Relaxed structures from a DFT study of N on O's site in amorphous InGaZnO4 of low density (4.75 g/cm³)

They can include metastable forms and reference structures, such as a clean host or a free molecule. Learned potentials proposed many of the starting structures, and made any amorphous part.

A periodic cell (Ga24In24NO95Zn24, charge -1), relaxed in HSE06:
168
Lattice="13.7055 0 0 0 13.7055 0 0 0 13.7055" pbc="T T T"
Zn 12.101 11.371 0.027
O 2.213 12.677 0.046
In 7.092 1.577 0.055
O 7.511 8.236 0.171
Zn 1.099 10.877 0.264
O 13.113 0.994 0.403
Ga 7.641 6.417 0.351
Ga 3.147 8.273 0.399
O 4.882 7.951 0.726
O 10.322 11.489 0.7
In 3.999 11.446 0.821
O 8.602 0.462 0.928
O 11.799 6.256 0.933
Ga 10.384 7.455 0.857
O 6.325 5.266 0.95
O 5.875 10.625 1.03
Zn 3.777 2.047 1.056
In 10.297 4.357 1.055
In 0.067 6.857 1.123
O 5.614 2.346 1.221
O 2.526 9.919 1.16
O 9.178 6.097 1.252
O 2.144 7.055 1.301
In 1.049 0.128 1.396
O 13.512 11.996 1.38
Ga 6.411 8.929 1.57
Zn 12.201 1.861 1.805
O 8.709 3.065 1.801
Zn 5.033 6.429 1.955
O 2.262 1.69 2.105
Zn 6.764 3.734 2.114
O 11.782 3.65 2.227
O 10.612 8.643 2.166
O 13.51 8.603 2.285
In 9.761 10.52 2.36
Ga 9.117 1.392 2.518
O 7.854 9.751 2.567
O 3.902 12.338 2.687
O 0.556 5.638 2.812
O 10.84 0.908 2.892
Zn 1.611 9.092 2.884
O 3.834 5.325 2.957
Ga 2.285 6.256 3.056
O 6.042 7.76 3.052
Ga 12.047 8.678 3.385
In 13.309 11.76 3.443
O 1.205 13.347 3.484
O 13.279 1.855 3.607
In 13.212 4.096 3.687
O 11.645 10.514 3.678
O 6.43 3.935 3.94
O 1.315 10.692 3.916
Ga 2.512 12.049 3.857
O 2.528 7.827 3.974
O 8.287 1.115 4.146
In 1.682 1.655 4.104
O 9.107 11.497 4.127
Ga 7.564 10.368 4.24
Zn 5.099 12.879 4.185
Ga 11.893 0.929 4.457
Zn 4.895 4.88 4.514
O 1.305 3.628 4.674
O 5.529 0.957 4.776
O 6.551 11.799 4.81
O 12.293 12.899 4.828
Ga 5.91 7.936 4.873
O 11.82 7.9 4.949
Zn 10.816 11.63 5.13
In 7.108 2.588 5.255
O 12.074 4.755 5.285
In 8.119 13.11 5.31
O 3.369 12.528 5.363
O 7.277 9.091 5.489
O 5.731 6.319 5.728
O 4.646 9.011 5.67
O 2.749 1.829 5.968
In 12.831 6.606 6.047
In 2.725 8.329 6.04
O 11.44 1.692 6.056
O 3.708 4.647 6.061
Ga 4.526 1.271 6.243
In 10.592 3.639 6.187
O 1.137 6.948 6.249
Ga 2.213 3.657 6.262
O 9.871 12.583 6.5
N 8.597 3.155 6.698
Zn 6.035 10.074 6.724
O 5.633 2.643 6.879
Ga 3.105 11.694 6.983
Ga 4.604 5.888 7.111
O 2.098 10.08 7.053
O 7.223 13.626 7.163
Zn 10.989 0.322 7.388
O 4.782 11.267 7.536
O 4.45 0.16 7.693
O 3.395 7.097 7.737
O 1.351 4.149 7.783
O 10.587 4.968 7.847
Zn 7.962 1.627 7.883
O 13.043 6.49 8.112
O 7.295 11.039 8.109
Ga 5.944 12.57 8.087
In 1.465 6.231 8.209
Zn 8.802 12.397 8.186
O 1.977 12.481 8.282
Zn 8.998 4.026 8.431
O 9.452 0.655 8.575
Ga 5.421 3.164 8.615
O 5.193 5.011 8.659
In 2.802 0.7 8.816
O 0.887 1.372 9.01
In 1.574 10.448 9.048
Zn 0.299 3.145 9.066
Ga 11.818 5.559 9.062
O 11.879 13.376 9.073
O 3.949 2.437 9.45
O 6.956 2.531 9.457
Zn 0.08 13.397 9.562
Zn 7.877 10.281 9.834
O 12.616 4.122 9.929
O 9.325 11.658 9.922
O 5.971 12.793 9.949
O 3.374 10.567 10.02
O 13.513 11.337 9.985
Zn 10.355 0.837 10.183
O 9.505 3.41 10.158
O 2.146 6.008 10.179
O 0.802 8.791 10.182
In 11.33 11.672 10.163
In 4.156 5.696 10.37
O 8.692 8.516 10.364
O 11.222 6.623 10.464
O 11.515 9.639 10.718
Zn 4.265 12.124 10.744
O 3.265 0.087 10.83
O 5.181 7.397 10.843
Ga 8.086 2.615 10.947
Ga 10.364 8.218 10.958
Zn 11.223 3.429 11.137
Ga 13.325 9.794 11.112
In 4.302 9.262 11.241
O 6.438 9.793 11.247
Ga 7.038 13.457 11.236
O 8.581 0.808 11.375
Zn 1.415 7.325 11.415
O 11.491 1.576 11.492
In 4.338 2.083 11.46
O 0.458 0.041 11.61
In 7.124 7.853 11.584
O 4.678 4.159 11.679
O 5.88 0.863 12.204
Ga 2.152 0.171 12.284
O 7.524 5.987 12.261
O 2.785 8.377 12.344
O 11.397 12.686 12.261
Ga 12.594 0.502 12.403
In 11.896 6.107 12.408
O 4.447 11.214 12.496
O 7.654 12.249 12.485
O 7.55 3.185 12.575
Zn 6.208 4.597 12.696
O 0.09 6.771 12.714
O 11.001 4.316 12.818
O 10.513 7.772 12.764
O 13.41 10.255 12.865
Zn 6.415 10.854 12.899
O 2.965 1.694 12.99
In 9.45 12.899 13.171
